Relaxed surfaces of NaAlCdP2 (P2/m)

Miller indices refer to the conventional cell with roughly a = 7.1 Å, b = 4.1 Å, c = 6.8 Å, beta = 90.5°. A slab's termination, or an adsorbate's site, needn't be the most stable one. Unless it was free, the lattice is the bulk crystal's, which may come from another functional.

A (001) slab (8 Al, 8 Cd, 8 Na and 16 P atoms), relaxed in r2SCAN:
40
Lattice="7.2295 0 0 0 8.142 0 0 0 29.2781" pbc="T T F"
Na 3.625 6.055 7.847
Na 7.176 0.018 7.859
P 1.317 2.023 9.242
P 1.292 6.132 9.274
P 4.652 0.005 9.448
P 4.577 4.066 9.496
Cd 6.061 2.101 9.82
Cd 6.066 6.053 9.996
Al 2.357 0.028 10.125
Al 2.295 4.048 10.097
Al 4.707 0.002 11.919
Al 4.646 4.069 11.925
Cd 0.92 2.011 12.088
Cd 0.977 6.131 12.222
P 2.43 0.016 12.574
P 2.364 4.057 12.558
P 5.688 2.038 12.778
P 5.706 6.105 12.796
Na 3.359 2.037 14.623
Na 7.035 4.069 14.608
Na 3.389 6.108 14.655
Na 6.942 8.14 14.67
P 1.042 2.034 16.482
P 1.06 6.109 16.5
P 4.318 4.087 16.705
P 4.385 8.128 16.72
Cd 5.771 2.06 17.057
Cd 5.828 6.082 17.19
Al 2.041 4.073 17.359
Al 2.102 8.14 17.353
Al 4.391 4.099 19.153
Al 4.453 8.119 19.181
Cd 0.682 1.982 19.282
Cd 0.687 6.172 19.458
P 2.096 4.076 19.83
P 2.171 8.137 19.783
P 5.456 2.061 20.005
P 5.431 6.094 20.036
Na 3.123 1.984 21.431
Na 6.801 4.089 21.419

A (001) slab (4 Al, 4 Cd, 4 Na and 8 P atoms), relaxed in r2SCAN:
20
Lattice="4.071 0 0 0 7.2295 0 0 0 27.494" pbc="T T F"
Cd 2.036 1.039 7.606
Al 0 4.59 7.72
P 2.036 5.75 7.967
P 0 2.361 8.114
Na 0 7.139 10.078
Na 2.036 3.348 10.156
P 2.036 1.05 12.005
P 0 4.354 12.19
Cd 2.036 5.804 12.604
Al 0 2.076 12.857
Al 0 4.431 14.637
Cd 2.036 0.704 14.89
P 0 2.154 15.304
P 2.036 5.457 15.489
Na 2.036 3.159 17.338
Na 0 6.598 17.416
P 0 4.147 19.38
P 2.036 0.758 19.527
Al 0 1.917 19.774
Cd 2.036 5.468 19.888
